Relaxed surfaces of Pd3Ga7 (Im-3m)

Miller indices refer to the conventional cell with roughly a = 8.8 Å. A slab's termination, or an adsorbate's site, needn't be the most stable one. Unless it was free, the lattice is the bulk crystal's, which may come from another functional.

A (111) slab with O added as an adsorbate (56 Ga, 1 O and 24 Pd atoms), relaxed in r2SCAN with the first 41 atoms held:
81
Lattice="12.4175 0 0 6.2087 10.7538 0 0 0 24.3308" pbc="T T F"
Ga 0 0 6.495
Pd 2.193 1.266 6.769
Pd 10.224 1.266 6.769
Pd 6.209 8.221 6.769
Ga 12.417 4.916 6.949
Ga 10.466 8.296 6.949
Ga 14.369 8.296 6.949
Ga 4.54 0.718 7.154
Ga 7.877 0.718 7.154
Ga 2.892 3.573 7.154
Ga 9.526 3.573 7.154
Ga 4.56 6.463 7.154
Ga 7.857 6.463 7.154
Ga 12.417 2.458 7.389
Ga 8.338 9.525 7.389
Ga 16.497 9.525 7.389
Pd 10.298 5.945 7.688
Pd 14.537 5.945 7.688
Pd 12.417 9.617 7.688
Ga 12.417 7.169 8.522
Ga 6.209 3.585 8.586
Pd 6.209 1.143 9.157
Pd 4.094 4.805 9.157
Pd 8.323 4.805 9.157
Ga 2.061 1.19 9.28
Ga 10.356 1.19 9.28
Ga 6.209 8.374 9.28
Ga 10.836 4.501 9.751
Ga 13.999 4.501 9.751
Ga 9.316 7.134 9.751
Ga 15.519 7.134 9.751
Ga 10.898 9.873 9.751
Ga 13.937 9.873 9.751
Pd 12.417 2.503 10.018
Pd 8.377 9.502 10.018
Pd 16.458 9.502 10.018
Ga 4.168 2.406 10.101
Ga 8.25 2.406 10.101
Ga 6.209 5.942 10.101
Ga 0 0 10.76
Ga 12.417 7.169 11.071
Ga 6.196 1.262 11.724
Ga 4.191 4.735 11.724
Ga 8.243 4.759 11.736
Pd 12.404 4.665 11.812
Pd 10.242 8.409 11.812
Pd 14.582 8.419 11.814
Ga 9.305 0.049 12.057
Ga 10.815 2.665 12.066
Ga 4.695 8.034 12.057
Ga 7.716 8.033 12.066
Ga 13.945 2.7 12.206
Ga 9.311 10.727 12.206
Pd 4.019 2.32 12.539
Ga 14.48 5.96 12.541
Ga 12.401 9.561 12.541
Ga 10.355 5.978 12.563
Pd 8.292 2.371 12.692
Pd 6.199 5.996 12.692
Ga 0.06 0.034 13.331
Ga 6.183 3.57 13.417
Pd 10.315 1.22 14.123
Pd 6.215 8.323 14.123
Pd 2.215 1.279 14.247
Ga 12.41 4.702 14.441
Ga 10.278 8.397 14.441
Ga 14.507 8.376 14.427
Ga 7.889 0.681 14.662
Ga 9.51 3.604 14.656
Ga 7.876 6.434 14.656
Ga 4.535 6.491 14.662
Ga 16.639 9.606 14.827
Ga 4.759 1.06 14.864
Ga 12.446 2.259 14.892
Ga 3.297 3.591 14.864
Ga 8.179 9.649 14.892
O 5.195 2.999 14.966
Pd 14.636 5.853 15.044
Pd 12.387 9.749 15.044
Pd 10.225 5.903 15.068
Ga 12.423 7.172 15.312

A (111) slab with O added as an adsorbate (56 Ga, 1 O and 24 Pd atoms), relaxed in r2SCAN with the first 41 atoms held:
81
Lattice="12.4175 0 0 6.2087 10.7538 0 0 0 24.3308" pbc="T T F"
Ga 0 0 6.495
Pd 2.193 1.266 6.769
Pd 10.224 1.266 6.769
Pd 6.209 8.221 6.769
Ga 12.417 4.916 6.949
Ga 10.466 8.296 6.949
Ga 14.369 8.296 6.949
Ga 4.54 0.718 7.154
Ga 7.877 0.718 7.154
Ga 2.892 3.573 7.154
Ga 9.526 3.573 7.154
Ga 4.56 6.463 7.154
Ga 7.857 6.463 7.154
Ga 12.417 2.458 7.389
Ga 8.338 9.525 7.389
Ga 16.497 9.525 7.389
Pd 10.298 5.945 7.688
Pd 14.537 5.945 7.688
Pd 12.417 9.617 7.688
Ga 12.417 7.169 8.522
Ga 6.209 3.585 8.586
Pd 6.209 1.143 9.157
Pd 4.094 4.805 9.157
Pd 8.323 4.805 9.157
Ga 2.061 1.19 9.28
Ga 10.356 1.19 9.28
Ga 6.209 8.374 9.28
Ga 10.836 4.501 9.751
Ga 13.999 4.501 9.751
Ga 9.316 7.134 9.751
Ga 15.519 7.134 9.751
Ga 10.898 9.873 9.751
Ga 13.937 9.873 9.751
Pd 12.417 2.503 10.018
Pd 8.377 9.502 10.018
Pd 16.458 9.502 10.018
Ga 4.168 2.406 10.101
Ga 8.25 2.406 10.101
Ga 6.209 5.942 10.101
Ga 0 0 10.76
Ga 12.417 7.169 11.071
Ga 6.209 1.23 11.725
Ga 4.169 4.774 11.729
Ga 8.249 4.774 11.729
Pd 12.417 4.677 11.806
Pd 10.25 8.428 11.813
Pd 14.584 8.428 11.813
Ga 3.067 0.035 12.083
Ga 9.35 0.035 12.083
Ga 1.588 2.693 12.076
Ga 10.83 2.693 12.076
Ga 4.627 7.954 12.161
Ga 7.791 7.954 12.161
Ga 12.417 9.55 12.546
Ga 10.357 5.989 12.552
Ga 14.478 5.989 12.552
Pd 4.098 2.366 12.666
Pd 8.319 2.366 12.666
Pd 6.209 6.024 12.691
Ga 6.209 3.59 13.222
Ga 12.417 0.036 13.312
Pd 2.112 1.262 14.139
Pd 10.305 1.262 14.139
Pd 6.209 8.337 14.118
Ga 12.417 4.757 14.44
Ga 10.28 8.409 14.434
Ga 14.555 8.409 14.434
Ga 2.918 3.63 14.646
Ga 9.5 3.63 14.646
Ga 4.563 0.708 14.655
Ga 7.854 0.708 14.655
Ga 8.167 9.652 14.849
Ga 16.668 9.652 14.849
Ga 12.417 2.309 14.895
Ga 4.735 6.201 14.975
Ga 7.683 6.201 14.975
Pd 10.169 5.941 15.053
Pd 14.666 5.941 15.053
Pd 12.417 9.703 15.06
Ga 12.417 7.174 15.319
O 6.209 6.025 16.042

A (111) slab with O2H added as an adsorbate (56 Ga, 1 H, 2 O and 24 Pd atoms), relaxed in r2SCAN with the first 41 atoms held:
83
Lattice="12.4175 0 0 6.2087 10.7538 0 0 0 24.3308" pbc="T T F"
Ga 0 0 6.495
Pd 2.193 1.266 6.769
Pd 10.224 1.266 6.769
Pd 6.209 8.221 6.769
Ga 12.417 4.916 6.949
Ga 10.466 8.296 6.949
Ga 14.369 8.296 6.949
Ga 4.54 0.718 7.154
Ga 7.877 0.718 7.154
Ga 2.892 3.573 7.154
Ga 9.526 3.573 7.154
Ga 4.56 6.463 7.154
Ga 7.857 6.463 7.154
Ga 12.417 2.458 7.389
Ga 8.338 9.525 7.389
Ga 16.497 9.525 7.389
Pd 10.298 5.945 7.688
Pd 14.537 5.945 7.688
Pd 12.417 9.617 7.688
Ga 12.417 7.169 8.522
Ga 6.209 3.585 8.586
Pd 6.209 1.143 9.157
Pd 4.094 4.805 9.157
Pd 8.323 4.805 9.157
Ga 2.061 1.19 9.28
Ga 10.356 1.19 9.28
Ga 6.209 8.374 9.28
Ga 10.836 4.501 9.751
Ga 13.999 4.501 9.751
Ga 9.316 7.134 9.751
Ga 15.519 7.134 9.751
Ga 10.898 9.873 9.751
Ga 13.937 9.873 9.751
Pd 12.417 2.503 10.018
Pd 8.377 9.502 10.018
Pd 16.458 9.502 10.018
Ga 4.168 2.406 10.101
Ga 8.25 2.406 10.101
Ga 6.209 5.942 10.101
Ga 0 0 10.76
Ga 12.417 7.169 11.071
Ga 6.216 1.254 11.736
Ga 4.172 4.756 11.744
Ga 8.244 4.766 11.734
Pd 12.414 4.666 11.815
Pd 10.256 8.438 11.818
Pd 14.59 8.415 11.815
Ga 9.303 0.008 12.135
Ga 3.081 0.05 12.062
Ga 10.873 2.632 12.089
Ga 1.576 2.681 12.083
Ga 4.7 8.047 12.068
Ga 7.731 8.04 12.069
Ga 10.361 5.992 12.541
Ga 12.434 9.56 12.549
Pd 8.375 2.37 12.606
Ga 14.471 5.98 12.559
Pd 4.086 2.356 12.663
Pd 6.213 6.013 12.684
Ga 12.378 0.018 13.331
Ga 6.226 3.56 13.292
Pd 2.089 1.243 14.138
Pd 6.209 8.317 14.131
Pd 10.231 1.231 14.193
Ga 10.318 8.425 14.441
Ga 14.547 8.409 14.446
Ga 12.425 4.72 14.451
Ga 4.486 0.667 14.692
Ga 2.968 3.603 14.675
Ga 9.551 3.629 14.655
Ga 4.531 6.457 14.652
Ga 7.898 6.485 14.662
Ga 7.627 1.046 14.759
Ga 12.379 2.261 14.89
Ga 8.168 9.633 14.857
Ga 16.657 9.623 14.881
Pd 12.443 9.763 15.045
O 6.754 2.966 15.137
Pd 10.24 5.935 15.051
Pd 14.611 5.894 15.063
Ga 12.436 7.204 15.332
O 5.619 3.038 16.105
H 6.018 3.587 16.794

A (111) slab with O2H added as an adsorbate (56 Ga, 1 H, 2 O and 24 Pd atoms), relaxed in r2SCAN with the first 41 atoms held:
83
Lattice="12.4175 0 0 6.2087 10.7538 0 0 0 24.3308" pbc="T T F"
Ga 0 0 6.495
Pd 2.193 1.266 6.769
Pd 10.224 1.266 6.769
Pd 6.209 8.221 6.769
Ga 12.417 4.916 6.949
Ga 10.466 8.296 6.949
Ga 14.369 8.296 6.949
Ga 4.54 0.718 7.154
Ga 7.877 0.718 7.154
Ga 2.892 3.573 7.154
Ga 9.526 3.573 7.154
Ga 4.56 6.463 7.154
Ga 7.857 6.463 7.154
Ga 12.417 2.458 7.389
Ga 8.338 9.525 7.389
Ga 16.497 9.525 7.389
Pd 10.298 5.945 7.688
Pd 14.537 5.945 7.688
Pd 12.417 9.617 7.688
Ga 12.417 7.169 8.522
Ga 6.209 3.585 8.586
Pd 6.209 1.143 9.157
Pd 4.094 4.805 9.157
Pd 8.323 4.805 9.157
Ga 2.061 1.19 9.28
Ga 10.356 1.19 9.28
Ga 6.209 8.374 9.28
Ga 10.836 4.501 9.751
Ga 13.999 4.501 9.751
Ga 9.316 7.134 9.751
Ga 15.519 7.134 9.751
Ga 10.898 9.873 9.751
Ga 13.937 9.873 9.751
Pd 12.417 2.503 10.018
Pd 8.377 9.502 10.018
Pd 16.458 9.502 10.018
Ga 4.168 2.406 10.101
Ga 8.25 2.406 10.101
Ga 6.209 5.942 10.101
Ga 0 0 10.76
Ga 12.417 7.169 11.071
Ga 6.213 1.217 11.729
Ga 4.161 4.772 11.729
Ga 8.277 4.779 11.728
Pd 12.411 4.678 11.807
Pd 10.258 8.409 11.806
Pd 14.586 8.422 11.823
Ga 3.112 0.027 12.079
Ga 9.32 0.041 12.082
Ga 1.581 2.679 12.078
Ga 10.831 2.688 12.078
Ga 7.743 8.037 12.076
Ga 4.695 8.052 12.081
Ga 14.47 5.987 12.573
Ga 12.418 9.539 12.574
Pd 4.098 2.366 12.666
Pd 8.325 2.368 12.675
Pd 6.213 6.026 12.674
Ga 10.363 5.983 12.659
Ga 6.213 3.587 13.202
Ga 0.007 0.004 13.322
Pd 2.117 1.221 14.128
Pd 10.314 1.233 14.135
Pd 6.225 8.317 14.134
Ga 12.421 4.832 14.403
Ga 10.398 8.338 14.405
Ga 14.497 8.37 14.444
Ga 4.558 0.707 14.668
Ga 7.878 0.713 14.687
Ga 2.893 3.593 14.668
Ga 9.52 3.602 14.689
Ga 4.556 6.466 14.686
Ga 7.884 6.452 14.688
Ga 12.427 2.351 14.803
Ga 8.253 9.584 14.806
Ga 16.642 9.608 14.838
Pd 14.64 5.9 15.082
Pd 12.431 9.728 15.083
Pd 10.209 5.892 15.17
Ga 12.452 7.188 15.633
O 12.187 7.018 17.49
O 10.901 6.314 17.563
H 11.18 5.489 17.982

A (111) slab with O2H added as an adsorbate (56 Ga, 1 H, 2 O and 24 Pd atoms), relaxed in r2SCAN with the first 41 atoms held:
83
Lattice="12.4175 0 0 6.2087 10.7538 0 0 0 24.3308" pbc="T T F"
Ga 0 0 6.495
Pd 2.193 1.266 6.769
Pd 10.224 1.266 6.769
Pd 6.209 8.221 6.769
Ga 12.417 4.916 6.949
Ga 10.466 8.296 6.949
Ga 14.369 8.296 6.949
Ga 4.54 0.718 7.154
Ga 7.877 0.718 7.154
Ga 2.892 3.573 7.154
Ga 9.526 3.573 7.154
Ga 4.56 6.463 7.154
Ga 7.857 6.463 7.154
Ga 12.417 2.458 7.389
Ga 8.338 9.525 7.389
Ga 16.497 9.525 7.389
Pd 10.298 5.945 7.688
Pd 14.537 5.945 7.688
Pd 12.417 9.617 7.688
Ga 12.417 7.169 8.522
Ga 6.209 3.585 8.586
Pd 6.209 1.143 9.157
Pd 4.094 4.805 9.157
Pd 8.323 4.805 9.157
Ga 2.061 1.19 9.28
Ga 10.356 1.19 9.28
Ga 6.209 8.374 9.28
Ga 10.836 4.501 9.751
Ga 13.999 4.501 9.751
Ga 9.316 7.134 9.751
Ga 15.519 7.134 9.751
Ga 10.898 9.873 9.751
Ga 13.937 9.873 9.751
Pd 12.417 2.503 10.018
Pd 8.377 9.502 10.018
Pd 16.458 9.502 10.018
Ga 4.168 2.406 10.101
Ga 8.25 2.406 10.101
Ga 6.209 5.942 10.101
Ga 0 0 10.76
Ga 12.417 7.169 11.071
Ga 6.215 1.239 11.724
Ga 4.163 4.768 11.728
Ga 8.246 4.761 11.725
Pd 12.413 4.658 11.815
Pd 10.256 8.421 11.808
Pd 14.585 8.421 11.811
Ga 3.107 0.034 12.085
Ga 9.255 0.037 12.119
Ga 1.57 2.658 12.092
Ga 10.817 2.669 12.086
Ga 4.691 8.074 12.085
Ga 7.734 8.053 12.084
Ga 10.356 5.973 12.542
Ga 12.427 9.558 12.544
Ga 14.472 5.979 12.554
Pd 4.092 2.364 12.673
Pd 8.308 2.381 12.714
Pd 6.207 6.036 12.672
Ga 6.199 3.595 13.233
Ga 12.413 0.007 13.314
Pd 10.273 1.224 14.139
Pd 6.212 8.316 14.144
Pd 2.127 1.218 14.151
Ga 12.419 4.702 14.437
Ga 10.302 8.389 14.433
Ga 14.55 8.396 14.428
Ga 4.599 0.723 14.675
Ga 2.911 3.596 14.676
Ga 4.538 6.454 14.664
Ga 7.894 6.463 14.663
Ga 9.447 3.564 14.797
Ga 7.772 0.908 14.883
Ga 12.4 2.245 14.872
Ga 8.182 9.617 14.88
Ga 16.66 9.637 14.871
Pd 10.233 5.882 15.045
Pd 12.445 9.702 15.034
Pd 14.612 5.896 15.067
Ga 12.422 7.167 15.31
O 7.32 1.995 16.376
O 8.287 3.103 16.556
H 7.688 3.842 16.746

A (111) slab (56 Ga and 24 Pd atoms), relaxed in r2SCAN with the first 41 atoms held:
80
Lattice="12.4175 0 0 6.2087 10.7538 0 0 0 24.3308" pbc="T T F"
Ga 0 0 6.495
Pd 2.193 1.266 6.769
Pd 10.224 1.266 6.769
Pd 6.209 8.221 6.769
Ga 12.417 4.916 6.949
Ga 10.466 8.296 6.949
Ga 14.369 8.296 6.949
Ga 4.54 0.718 7.154
Ga 7.877 0.718 7.154
Ga 2.892 3.573 7.154
Ga 9.526 3.573 7.154
Ga 4.56 6.463 7.154
Ga 7.857 6.463 7.154
Ga 12.417 2.458 7.389
Ga 8.338 9.525 7.389
Ga 16.497 9.525 7.389
Pd 10.298 5.945 7.688
Pd 14.537 5.945 7.688
Pd 12.417 9.617 7.688
Ga 12.417 7.169 8.522
Ga 6.209 3.585 8.586
Pd 6.209 1.143 9.157
Pd 4.094 4.805 9.157
Pd 8.323 4.805 9.157
Ga 2.061 1.19 9.28
Ga 10.356 1.19 9.28
Ga 6.209 8.374 9.28
Ga 10.836 4.501 9.751
Ga 13.999 4.501 9.751
Ga 9.316 7.134 9.751
Ga 15.519 7.134 9.751
Ga 10.898 9.873 9.751
Ga 13.937 9.873 9.751
Pd 12.417 2.503 10.018
Pd 8.377 9.502 10.018
Pd 16.458 9.502 10.018
Ga 4.168 2.406 10.101
Ga 8.25 2.406 10.101
Ga 6.209 5.942 10.101
Ga 0 0 10.76
Ga 12.417 7.169 11.071
Ga 6.209 1.228 11.73
Ga 4.168 4.763 11.729
Ga 8.25 4.763 11.728
Pd 12.418 4.666 11.813
Pd 10.25 8.421 11.813
Pd 14.586 8.422 11.812
Ga 3.1 0.035 12.082
Ga 9.319 0.036 12.081
Ga 1.581 2.667 12.08
Ga 10.835 2.67 12.082
Ga 4.69 8.053 12.083
Ga 7.729 8.051 12.082
Ga 10.357 5.98 12.55
Ga 14.48 5.979 12.548
Ga 12.418 9.549 12.548
Pd 4.094 2.364 12.677
Pd 8.323 2.365 12.677
Pd 6.21 6.026 12.676
Ga 6.207 3.584 13.24
Ga 0 0 13.31
Pd 2.119 1.225 14.145
Pd 10.297 1.223 14.145
Pd 6.211 8.306 14.145
Ga 12.42 4.713 14.44
Ga 10.291 8.397 14.441
Ga 14.544 8.399 14.439
Ga 4.56 0.708 14.679
Ga 7.861 0.703 14.679
Ga 2.888 3.596 14.68
Ga 9.526 3.595 14.682
Ga 4.542 6.453 14.679
Ga 7.879 6.451 14.68
Ga 12.416 2.254 14.882
Ga 8.163 9.627 14.881
Ga 16.675 9.625 14.88
Pd 10.226 5.902 15.061
Pd 14.612 5.905 15.06
Pd 12.417 9.703 15.06
Ga 12.418 7.17 15.34
